Relaxed point defects in Zr4AlC3 (P63/mmc)

Each is one defect in a periodic cell, named by the atoms that it adds and removes. Nearby atoms may have rearranged, and its site needn't be the most stable one. Unless it was free, the lattice is the bulk crystal's, which may come from another functional.

One interstitial H atom (Al8C24HZr32), relaxed in r2SCAN with the lattice free:
65
Lattice="3.3412 5.7872 -0.0001 3.3412 -5.7872 0.0001 0 0.0002 -25.3056" pbc="T T T"
C 1.672 -2.894 -25.284
C 0.003 0 -25.285
C 3.342 0 -25.285
C 1.672 2.892 -25.285
Zr 3.343 -3.858 -23.974
Zr 1.672 -0.965 -23.974
Zr 5.014 -0.965 -23.973
Zr 3.343 1.929 -23.974
C 3.344 -1.929 -22.503
C 1.672 0.964 -22.504
C 5.014 0.964 -22.503
C 3.342 3.858 -22.503
Zr 1.672 -2.894 -21.335
Zr 0.002 0 -21.335
Zr 3.343 0 -21.335
Zr 1.672 2.893 -21.335
Al 3.344 -3.859 -18.966
Al 1.672 -0.964 -18.966
Al 5.014 -0.965 -18.966
Al 3.342 1.929 -18.966
Zr 1.672 -2.894 -16.595
Zr 0.002 0 -16.595
Zr 3.343 0 -16.595
Zr 1.672 2.893 -16.595
C 3.343 -1.929 -15.428
C 1.672 0.964 -15.428
C 5.014 0.964 -15.428
C 3.343 3.858 -15.428
Zr 3.343 -3.858 -13.958
Zr 1.672 -0.964 -13.958
Zr 5.014 -0.965 -13.959
Zr 3.343 1.929 -13.958
C 1.672 -2.894 -12.646
C 0.002 0 -12.645
C 3.342 0 -12.645
C 1.672 2.893 -12.645
Zr 3.342 -1.93 -11.334
Zr 1.672 0.964 -11.331
Zr 5.014 0.965 -11.334
Zr 3.344 3.858 -11.334
C 3.342 -3.858 -9.859
C 1.672 -0.966 -9.859
C 5.014 -0.964 -9.878
C 3.344 1.93 -9.859
Zr 1.672 -2.894 -8.688
Zr 5.014 -2.881 -8.699
Zr 3.353 -0.006 -8.698
Zr 6.674 -0.006 -8.698
Al 1.672 0.97 -6.474
Al 3.362 -1.921 -6.314
Al 5.014 0.944 -6.314
Al 3.324 3.866 -6.314
H 1.672 0.964 -4.765
Zr 1.672 -2.894 -3.946
Zr 5.014 -2.878 -3.923
Zr 3.357 -0.008 -3.924
Zr 6.671 -0.008 -3.924
C 3.341 -3.857 -2.766
C 1.672 -0.967 -2.766
C 3.345 1.93 -2.766
C 5.014 -0.965 -2.736
Zr 3.344 -1.929 -1.296
Zr 1.672 0.964 -1.291
Zr 5.014 0.963 -1.296
Zr 3.342 3.858 -1.296

O in place of one C atom (Al14C41OZr56), relaxed in r2SCAN:
112
Lattice="-8.3513 -2.893 0 6.681 -5.7859 0 0 0 25.3003" pbc="T T T"
C -3.333 -5.8 -0.001
C -0.008 -5.799 0.001
C 3.356 -5.786 0.001
C -5.026 -2.893 -0.001
C -1.662 -2.88 -0.001
C 1.663 -2.879 0.001
O 0 0 0
Zr -1.67 -6.716 1.332
Zr 1.671 -6.749 1.313
Zr -6.652 -3.874 1.332
Zr -3.341 -3.857 1.31
Zr 0.001 -3.858 1.313
Zr 3.34 -3.857 1.313
Zr -1.7 -0.981 1.332
C -0.009 -7.721 2.762
C -5.022 -4.814 2.761
C -1.671 -4.835 2.761
C 1.67 -4.822 2.782
C 5.021 -4.826 2.762
C -3.329 -1.923 2.761
C -0.001 -1.918 2.762
Zr -3.351 -5.783 3.941
Zr 0.003 -5.788 3.948
Zr 3.34 -5.782 3.948
Zr -5.003 -2.886 3.941
Zr -1.668 -2.903 3.941
Zr 1.667 -2.895 3.948
Zr 0 0 3.947
Al 1.669 -6.754 6.316
Al -1.677 -6.745 6.314
Al -6.673 -3.854 6.314
Al -3.341 -3.857 6.314
Al -0.003 -3.854 6.316
Al 3.345 -3.856 6.316
Al -1.672 -0.973 6.314
Zr -3.341 -5.785 8.699
Zr -0.001 -5.786 8.697
Zr 3.341 -5.786 8.697
Zr -5.01 -2.893 8.699
Zr -1.671 -2.894 8.699
Zr 1.67 -2.892 8.697
Zr 0 0 8.697
C 0 -7.714 9.862
C -5.011 -4.822 9.864
C -1.67 -4.822 9.864
C 1.67 -4.822 9.862
C 5.011 -4.822 9.862
C -3.34 -1.928 9.864
C 0 -1.928 9.862
Zr -1.67 -6.75 11.337
Zr 1.67 -6.75 11.337
Zr -6.681 -3.857 11.337
Zr -3.341 -3.857 11.338
Zr 0 -3.857 11.337
Zr 3.34 -3.857 11.337
Zr -1.67 -0.964 11.337
C 0 -5.786 12.65
C 3.341 -5.786 12.65
C 1.67 -2.893 12.65
C -3.341 -5.786 12.65
C -5.011 -2.893 12.65
C -1.67 -2.893 12.65
C 0 0 12.65
Zr 0 -7.715 13.963
Zr -5.011 -4.822 13.964
Zr -1.67 -4.821 13.964
Zr 1.67 -4.822 13.962
Zr 5.011 -4.821 13.963
Zr -3.341 -1.929 13.964
Zr 0 -1.929 13.963
C -1.671 -6.751 15.438
C 1.67 -6.751 15.436
C -6.681 -3.857 15.438
C -3.341 -3.857 15.439
C 0 -3.857 15.436
C 3.341 -3.857 15.436
C -1.67 -0.964 15.438
Zr -3.341 -5.786 16.603
Zr 0.001 -5.785 16.601
Zr 3.339 -5.786 16.601
Zr -5.011 -2.893 16.603
Zr -1.67 -2.893 16.603
Zr 1.671 -2.894 16.601
Zr 0 0 16.603
Al 0.002 -7.706 18.986
Al -5.015 -4.823 18.984
Al -1.667 -4.825 18.984
Al 1.67 -4.822 18.986
Al 5.002 -4.825 18.986
Al -3.339 -1.925 18.984
Al 0.007 -1.934 18.986
Zr -3.337 -5.784 21.353
Zr -0.002 -5.775 21.359
Zr 3.333 -5.793 21.359
Zr -5.011 -2.897 21.353
Zr -1.674 -2.891 21.353
Zr 1.68 -2.896 21.359
Zr 0 0 21.353
C -1.669 -6.761 22.539
C 1.658 -6.756 22.539
C -6.691 -3.852 22.539
C -3.341 -3.857 22.518
C 3.351 -3.865 22.539
C 0.001 -3.844 22.539
C -1.661 -0.958 22.539
Zr 0.03 -7.698 23.969
Zr -5.01 -4.821 23.987
Zr -1.671 -4.821 23.987
Zr 1.67 -4.822 23.991
Zr 4.981 -4.804 23.969
Zr 0 -1.963 23.969
Zr -3.341 -1.929 23.987

N in place of one C atom (Al14C41NZr56), relaxed in r2SCAN:
112
Lattice="-8.3513 -2.893 0 6.681 -5.7859 0 0 0 25.3003" pbc="T T T"
C -3.335 -5.795 0
C -0.005 -5.795 0
C 3.351 -5.786 0
C -5.021 -2.893 0
C -1.665 -2.884 0
C 1.665 -2.884 0
N 0 0 0
Zr -1.67 -6.752 1.311
Zr 1.672 -6.75 1.312
Zr -6.682 -3.857 1.311
Zr -3.341 -3.857 1.31
Zr -0.001 -3.859 1.312
Zr 3.34 -3.856 1.312
Zr -1.669 -0.963 1.311
C -0.006 -7.718 2.769
C -5.015 -4.819 2.771
C -1.67 -4.827 2.771
C 1.67 -4.822 2.78
C 5.017 -4.825 2.769
C -3.336 -1.926 2.771
C 0 -1.922 2.769
Zr -3.343 -5.785 3.94
Zr 0 -5.787 3.944
Zr 3.342 -5.786 3.944
Zr -5.008 -2.891 3.94
Zr -1.67 -2.896 3.94
Zr 1.669 -2.892 3.944
Zr 0 0 3.949
Al 1.67 -6.757 6.318
Al -1.675 -6.747 6.318
Al -6.676 -3.855 6.318
Al -3.341 -3.857 6.318
Al -0.006 -3.853 6.318
Al 3.347 -3.855 6.318
Al -1.671 -0.97 6.318
Zr -3.341 -5.785 8.7
Zr 0 -5.786 8.698
Zr 3.341 -5.786 8.698
Zr -5.01 -2.893 8.7
Zr -1.671 -2.893 8.7
Zr 1.67 -2.893 8.698
Zr 0 0 8.698
C 0 -7.714 9.864
C -5.011 -4.822 9.865
C -1.67 -4.822 9.865
C 1.67 -4.822 9.863
C 5.011 -4.822 9.864
C -3.34 -1.928 9.865
C 0 -1.928 9.864
Zr -1.67 -6.75 11.337
Zr 1.67 -6.75 11.337
Zr -6.681 -3.857 11.337
Zr -3.341 -3.857 11.338
Zr 0 -3.857 11.337
Zr 3.34 -3.857 11.337
Zr -1.67 -0.964 11.337
C 0 -5.786 12.65
C 3.341 -5.786 12.65
C 1.67 -2.893 12.65
C -3.341 -5.786 12.65
C -5.011 -2.893 12.65
C -1.67 -2.893 12.65
C 0 0 12.65
Zr 0 -7.715 13.963
Zr -5.011 -4.822 13.964
Zr -1.67 -4.822 13.964
Zr 1.67 -4.822 13.963
Zr 5.011 -4.821 13.963
Zr -3.341 -1.929 13.964
Zr 0 -1.929 13.963
C -1.67 -6.75 15.436
C 1.67 -6.751 15.435
C -6.681 -3.857 15.436
C -3.341 -3.857 15.437
C 0 -3.857 15.435
C 3.341 -3.857 15.435
C -1.67 -0.964 15.436
Zr -3.341 -5.786 16.603
Zr 0 -5.786 16.601
Zr 3.34 -5.786 16.601
Zr -5.011 -2.893 16.603
Zr -1.67 -2.893 16.603
Zr 1.67 -2.894 16.601
Zr 0 0 16.603
Al 0 -7.709 18.982
Al -5.017 -4.824 18.982
Al -1.665 -4.826 18.982
Al 1.67 -4.822 18.983
Al 5.006 -4.824 18.982
Al -3.34 -1.922 18.982
Al 0.005 -1.932 18.982
Zr -3.34 -5.787 21.356
Zr 0 -5.783 21.36
Zr 3.338 -5.788 21.36
Zr -5.012 -2.893 21.356
Zr -1.67 -2.892 21.356
Zr 1.673 -2.894 21.36
Zr 0 0 21.351
C -1.67 -6.757 22.531
C 1.666 -6.753 22.529
C -6.687 -3.854 22.531
C -3.341 -3.857 22.52
C 0 -3.852 22.529
C 3.345 -3.86 22.529
C -1.665 -0.961 22.531
Zr -0.001 -7.715 23.99
Zr -5.01 -4.823 23.988
Zr -1.67 -4.82 23.988
Zr 1.67 -4.822 23.99
Zr 5.012 -4.822 23.99
Zr -3.342 -1.929 23.988
Zr 0 -1.927 23.99

F in place of one C atom (Al14C41FZr56), relaxed in r2SCAN:
112
Lattice="-8.3513 -2.893 0 6.681 -5.7859 0 0 0 25.3003" pbc="T T T"
C -3.328 -5.806 -0.002
C -0.011 -5.804 0.004
C 3.367 -5.786 0.004
F -8.349 -2.891 0.002
C -5.032 -2.889 -0.002
C -1.654 -2.872 -0.002
C 1.663 -2.87 0.004
Zr 1.663 -6.751 1.32
Zr -3.338 -3.856 1.321
Zr 3.35 -3.863 1.32
Zr 0.005 -3.846 1.32
Zr -1.668 -6.641 1.389
Zr -6.585 -3.909 1.389
Zr -1.76 -1.017 1.389
C -0.009 -7.721 2.764
C -5.015 -4.814 2.759
C -1.67 -4.829 2.759
C 1.673 -4.82 2.789
C 5.026 -4.826 2.765
C -3.329 -1.924 2.76
C 0.002 -1.913 2.765
Zr -8.348 -2.891 3.944
Zr -3.361 -5.778 3.966
Zr 0.016 -5.783 3.968
Zr 3.336 -5.774 3.969
Zr -4.991 -2.875 3.966
Zr -1.662 -2.914 3.966
Zr 1.667 -2.904 3.968
Al -1.673 -6.742 6.319
Al 1.676 -6.747 6.328
Al -6.67 -3.855 6.319
Al -3.34 -3.857 6.325
Al 0.003 -3.862 6.328
Al 3.337 -3.853 6.328
Al -1.671 -0.971 6.32
Zr -3.339 -5.784 8.703
Zr 0.001 -5.786 8.703
Zr 3.343 -5.785 8.702
Zr -8.349 -2.892 8.702
Zr -5.008 -2.892 8.703
Zr -1.669 -2.893 8.702
Zr 1.672 -2.891 8.703
C 0.002 -7.714 9.865
C -5.009 -4.82 9.867
C -1.669 -4.821 9.867
C 1.672 -4.821 9.866
C 5.013 -4.821 9.865
C -3.338 -1.927 9.867
C 0.001 -1.927 9.865
Zr -1.669 -6.749 11.339
Zr 1.673 -6.749 11.339
Zr -6.679 -3.856 11.339
Zr -3.339 -3.856 11.339
Zr 0.002 -3.857 11.339
Zr 3.342 -3.856 11.339
Zr -1.669 -0.964 11.339
C -3.339 -5.785 12.651
C 0.002 -5.785 12.651
C 3.343 -5.785 12.651
C -8.35 -2.892 12.651
C -5.009 -2.892 12.651
C -1.668 -2.892 12.651
C 1.672 -2.892 12.651
Zr 0.002 -7.713 13.962
Zr -5.009 -4.821 13.963
Zr -1.668 -4.82 13.963
Zr 1.672 -4.821 13.962
Zr 5.012 -4.821 13.962
Zr -3.339 -1.928 13.963
Zr 0.002 -1.928 13.962
C -1.668 -6.749 15.436
C 1.672 -6.749 15.435
C -6.68 -3.857 15.436
C -3.339 -3.856 15.436
C 0.002 -3.856 15.435
C 3.343 -3.857 15.435
C -1.668 -0.963 15.436
Zr -3.338 -5.786 16.599
Zr 0.002 -5.784 16.599
Zr 3.341 -5.785 16.599
Zr -8.349 -2.892 16.599
Zr -5.01 -2.892 16.599
Zr -1.668 -2.891 16.599
Zr 1.673 -2.893 16.599
Al 0.005 -7.706 18.982
Al -5.005 -4.822 18.974
Al -1.667 -4.815 18.974
Al 1.671 -4.821 18.977
Al 5.006 -4.822 18.982
Al -3.344 -1.931 18.974
Al 0.007 -1.932 18.982
Zr -3.332 -5.772 21.334
Zr -0.003 -5.762 21.336
Zr 3.326 -5.801 21.336
Zr -5 -2.902 21.334
Zr -1.681 -2.893 21.334
Zr 1.695 -2.898 21.336
Zr -8.348 -2.891 21.359
C -1.667 -6.763 22.538
C 1.664 -6.752 22.543
C -3.337 -3.856 22.513
C 3.35 -3.862 22.542
C -6.691 -3.85 22.538
C 0.005 -3.846 22.543
C -1.656 -0.955 22.537
Zr 0.096 -7.659 23.913
Zr 4.92 -4.767 23.913
Zr 0.003 -2.034 23.913
Zr -5.015 -4.813 23.982
Zr -1.67 -4.83 23.982
Zr 1.673 -4.82 23.981
Zr -3.328 -1.925 23.982

As in place of one C atom (Al14AsC41Zr56), relaxed in r2SCAN:
112
Lattice="-8.3513 -2.893 0 6.681 -5.7859 0 0 0 25.3003" pbc="T T T"
C -1.67 -8.677 0.007
C -3.339 -5.787 0.007
C -0.002 -5.787 0.007
C 3.343 -5.786 0.01
C -5.012 -2.891 0.01
C -1.671 -2.895 0.01
C 1.67 -2.893 0.013
Zr -1.67 -6.75 1.316
Zr 1.669 -6.75 1.32
Zr -6.68 -3.856 1.319
Zr -3.34 -3.858 1.32
Zr -0.001 -3.857 1.32
Zr 3.341 -3.858 1.32
Zr -1.67 -0.963 1.32
C 0.001 -7.715 2.785
C -5.011 -4.821 2.788
C -1.67 -4.821 2.785
C 1.671 -4.822 2.788
C 5.01 -4.822 2.786
C -3.34 -1.929 2.79
C 0 -1.929 2.788
Zr -1.67 -8.677 3.949
Zr -3.339 -5.786 3.949
Zr -0.001 -5.786 3.949
Zr 3.341 -5.785 3.953
Zr -5.011 -2.893 3.953
Zr -1.669 -2.893 3.953
Zr 1.671 -2.893 3.952
Al -1.667 -6.748 6.317
Al 1.658 -6.744 6.317
Al -3.336 -3.869 6.316
Al 0.001 -3.866 6.315
Al 3.352 -3.853 6.315
Al -6.686 -3.849 6.315
Al -1.657 -0.954 6.316
Zr -1.665 -8.674 8.682
Zr -3.334 -5.786 8.682
Zr 0.002 -5.784 8.683
Zr 3.346 -5.783 8.676
Zr -5.007 -2.89 8.676
Zr -1.666 -2.892 8.676
Zr 1.675 -2.89 8.673
C 0.003 -7.712 9.846
C -5.007 -4.818 9.845
C -1.665 -4.82 9.846
C 1.676 -4.819 9.845
C 5.016 -4.817 9.846
C -3.336 -1.926 9.842
C 0.004 -1.927 9.844
Zr -1.666 -6.748 11.323
Zr 1.675 -6.743 11.305
Zr -6.677 -3.861 11.308
Zr -3.34 -3.857 11.305
Zr 0.01 -3.852 11.308
Zr 3.34 -3.851 11.307
Zr -1.662 -0.965 11.305
C -3.341 -5.782 12.626
C 0.008 -5.78 12.626
C 3.334 -5.789 12.617
C -8.346 -2.895 12.626
C -4.997 -2.897 12.617
C -1.665 -2.879 12.617
C 1.675 -2.891 12.626
Zr 0.073 -7.752 13.904
Zr 4.946 -4.859 13.904
Zr -5.01 -4.825 13.949
Zr 1.671 -4.814 13.949
Zr -1.666 -4.739 13.904
Zr -3.337 -1.926 13.945
Zr 0.01 -1.926 13.948
C 1.692 -6.726 15.427
C -6.676 -3.865 15.416
C 3.336 -3.851 15.416
C -3.364 -3.85 15.427
C 0.012 -3.849 15.416
C -1.656 -0.988 15.427
As -1.666 -6.748 15.553
Zr 3.379 -5.789 16.577
Zr -5.019 -2.858 16.577
Zr -1.688 -2.918 16.577
Zr 1.674 -2.89 16.568
Zr -3.545 -5.679 16.77
Zr 0.2 -5.656 16.771
Zr 0.016 -0.231 16.771
Al 0.183 -7.735 19.006
Al 4.905 -4.964 19.007
Al -5.252 -4.673 19.009
Al -1.739 -4.657 19.006
Al 1.921 -4.68 19.009
Al -0.001 -2.214 19.009
Al -3.339 -1.929 18.974
Zr -3.357 -5.788 21.328
Zr 0.006 -5.77 21.329
Zr 0.011 -0.013 21.327
Zr 3.337 -5.794 21.395
Zr -5.001 -2.892 21.396
Zr -1.676 -2.886 21.395
Zr 1.67 -2.893 21.406
C -1.67 -6.75 22.48
C 1.657 -6.745 22.536
C -6.684 -3.852 22.54
C -3.339 -3.871 22.536
C -0.003 -3.863 22.541
C 3.347 -3.857 22.541
C -1.659 -0.956 22.535
Zr -0.004 -7.711 23.99
Zr -5.007 -4.824 24.005
Zr -1.671 -4.827 23.99
Zr 1.666 -4.824 24.005
Zr 5.016 -4.82 23.99
Zr -3.341 -1.929 24.014
Zr 0 -1.924 24.005

Cl in place of one C atom (Al14C41ClZr56), relaxed in r2SCAN:
112
Lattice="-8.3513 -2.893 0 6.681 -5.7859 0 0 0 25.3003" pbc="T T T"
C -0.004 -5.786 0.003
C 3.342 -5.789 0.003
C 1.672 -2.89 0.003
Cl 0 0 0
Zr 1.66 -6.747 1.325
Zr -3.341 -3.857 1.324
Zr 0.007 -3.85 1.325
Zr 3.343 -3.867 1.325
Zr -1.67 -6.595 1.411
Zr -6.547 -3.935 1.411
Zr -1.805 -1.041 1.411
C -0.002 -7.716 2.79
C -5.003 -4.827 2.798
C -1.669 -4.813 2.798
C 1.67 -4.822 2.796
C 5.013 -4.823 2.79
C -3.349 -1.932 2.798
C 0 -1.926 2.79
Zr -3.354 -5.784 3.99
Zr 0.016 -5.783 3.984
Zr 3.33 -5.774 3.984
Zr -5.003 -2.882 3.99
Zr -1.665 -2.905 3.99
Zr 1.665 -2.909 3.984
Zr 0 0 3.951
Al -1.662 -6.763 6.331
Al 1.67 -6.742 6.338
Al -6.696 -3.857 6.331
Al -3.341 -3.857 6.338
Al 0.007 -3.862 6.338
Al 3.333 -3.862 6.338
Al -1.663 -0.951 6.331
Zr -3.34 -5.787 8.704
Zr 0 -5.786 8.707
Zr 3.341 -5.786 8.707
Zr -5.011 -2.893 8.704
Zr -1.67 -2.892 8.704
Zr 1.67 -2.892 8.707
Zr 0 0 8.71
C 0 -7.714 9.869
C -5.01 -4.821 9.867
C -1.671 -4.821 9.867
C 1.67 -4.822 9.869
C 5.01 -4.821 9.869
C -3.341 -1.929 9.867
C 0 -1.929 9.869
Zr 1.67 -6.75 11.34
Zr -1.67 -6.75 11.34
Zr -6.68 -3.857 11.34
Zr -3.341 -3.857 11.339
Zr 0 -3.858 11.34
Zr 3.34 -3.857 11.34
Zr -1.671 -0.965 11.34
C -3.34 -5.786 12.65
C -5.011 -2.893 12.65
C -1.67 -2.893 12.65
C 0 -5.786 12.65
C 3.341 -5.786 12.65
C 1.67 -2.893 12.65
C 0 0 12.65
Zr 0 -7.714 13.96
Zr -5.011 -4.822 13.961
Zr -1.67 -4.821 13.961
Zr 1.67 -4.822 13.962
Zr 5.01 -4.822 13.96
Zr -3.341 -1.929 13.961
Zr 0 -1.929 13.96
C -1.67 -6.75 15.431
C 1.67 -6.75 15.433
C -6.681 -3.858 15.431
C -3.341 -3.857 15.432
C 0 -3.858 15.433
C 3.34 -3.857 15.433
C -1.671 -0.965 15.431
Zr -3.34 -5.786 16.594
Zr -0.001 -5.786 16.596
Zr 3.341 -5.786 16.596
Zr -5.011 -2.893 16.594
Zr -1.67 -2.892 16.594
Zr 1.67 -2.892 16.596
Zr 0 0 16.59
Al -0.008 -7.728 18.97
Al -5.003 -4.817 18.962
Al -1.678 -4.817 18.962
Al 1.67 -4.822 18.962
Al 5.026 -4.821 18.97
Al -3.341 -1.937 18.962
Al -0.008 -1.915 18.97
Zr -3.335 -5.77 21.316
Zr -0.005 -5.774 21.31
Zr 3.332 -5.797 21.31
Zr -5 -2.905 21.316
Zr -1.686 -2.896 21.316
Zr 1.684 -2.894 21.31
Zr 0 0 21.35
C -1.67 -6.753 22.51
C 1.678 -6.746 22.502
C -6.684 -3.856 22.51
C -3.341 -3.857 22.505
C -0.001 -3.866 22.502
C 3.333 -3.852 22.502
C -1.668 -0.963 22.51
Zr 0.134 -7.637 23.889
Zr 4.877 -4.744 23.889
Zr 0 -2.083 23.889
Zr -5.013 -4.812 23.975
Zr -1.678 -4.829 23.975
Zr 1.67 -4.822 23.976
Zr -3.331 -1.931 23.975
C -3.342 -5.789 25.297
C -5.013 -2.89 25.297
C -1.666 -2.893 25.297

B in place of one C atom (Al14BC41Zr56), relaxed in r2SCAN:
112
Lattice="-8.3513 -2.893 0 6.681 -5.7859 0 0 0 25.3003" pbc="T T T"
C -1.67 -8.678 0.004
C -3.339 -5.787 0.004
C -0.001 -5.787 0.004
C 3.341 -5.785 0.006
C -5.012 -2.893 0.006
C -1.67 -2.894 0.006
C 1.67 -2.893 0.006
Zr -1.67 -6.75 1.314
Zr 1.67 -6.75 1.317
Zr -6.681 -3.857 1.317
Zr -3.341 -3.858 1.317
Zr 0 -3.857 1.317
Zr 3.341 -3.858 1.317
Zr -1.67 -0.964 1.317
C 0 -7.715 2.785
C -5.011 -4.822 2.786
C -1.67 -4.821 2.785
C 1.67 -4.822 2.786
C 5.01 -4.822 2.785
C -3.341 -1.929 2.787
C 0 -1.928 2.786
Zr -3.34 -5.786 3.951
Zr -0.001 -5.786 3.951
Zr 3.34 -5.786 3.953
Zr -5.011 -2.893 3.953
Zr -1.67 -2.893 3.953
Zr 1.67 -2.893 3.953
Zr 0 0.001 3.951
Al -1.67 -6.75 6.322
Al 1.662 -6.75 6.322
Al -6.687 -3.853 6.321
Al -3.337 -3.864 6.322
Al 0 -3.864 6.321
Al 3.347 -3.854 6.321
Al -1.666 -0.958 6.322
Zr -1.67 -8.678 8.692
Zr -3.34 -5.787 8.692
Zr -0.001 -5.786 8.692
Zr 3.34 -5.785 8.688
Zr -5.011 -2.894 8.688
Zr -1.669 -2.893 8.688
Zr 1.67 -2.893 8.687
C 0.001 -7.714 9.861
C -5.01 -4.822 9.858
C -1.671 -4.821 9.861
C 1.67 -4.822 9.858
C 5.011 -4.822 9.861
C -3.341 -1.929 9.856
C 0 -1.928 9.858
Zr -1.67 -6.75 11.332
Zr 1.67 -6.748 11.324
Zr -6.681 -3.86 11.326
Zr -3.342 -3.858 11.324
Zr 0.002 -3.856 11.326
Zr 3.339 -3.856 11.326
Zr -1.668 -0.965 11.324
C -3.342 -5.785 12.641
C 0.001 -5.785 12.641
C 3.339 -5.786 12.639
C -5.01 -2.895 12.639
C -1.669 -2.892 12.639
C 1.67 -2.893 12.641
C 0 -0.002 12.641
Zr 0.013 -7.722 13.952
Zr -5.01 -4.824 13.956
Zr -1.671 -4.806 13.952
Zr 1.667 -4.821 13.956
Zr 4.998 -4.83 13.952
Zr -3.341 -1.929 13.95
Zr 0.002 -1.926 13.956
C 1.678 -6.745 15.423
C -6.676 -3.867 15.428
C -3.349 -3.853 15.423
C 3.33 -3.857 15.428
C 0.006 -3.848 15.428
C -1.669 -0.974 15.423
B -1.67 -6.75 15.473
Zr -3.384 -5.763 16.647
Zr 0.041 -5.759 16.647
Zr 3.35 -5.789 16.578
Zr -5.013 -2.883 16.578
Zr -1.678 -2.9 16.578
Zr 1.67 -2.893 16.592
Zr 0.003 -0.049 16.647
Al 0.136 -7.748 18.991
Al 4.914 -4.923 18.991
Al -5.071 -4.76 18.986
Al 1.754 -4.8 18.986
Al -1.709 -4.687 18.991
Al -0.023 -2.012 18.986
Al -3.341 -1.929 18.979
Zr -3.347 -5.786 21.338
Zr 0.003 -5.78 21.338
Zr 0.003 -0.005 21.338
Zr 3.335 -5.792 21.375
Zr -5.003 -2.894 21.375
Zr -1.673 -2.885 21.375
Zr 1.67 -2.893 21.361
C -1.67 -6.75 22.497
C 1.662 -6.749 22.532
C -6.683 -3.857 22.526
C -3.338 -3.865 22.532
C 0.001 -3.859 22.526
C 3.341 -3.855 22.526
C -1.665 -0.958 22.532
Zr -0.002 -7.713 23.988
Zr -5.01 -4.824 23.994
Zr -1.671 -4.824 23.988
Zr 1.667 -4.821 23.994
Zr 5.013 -4.821 23.988
Zr -3.341 -1.929 24.002
Zr 0.002 -1.926 23.994
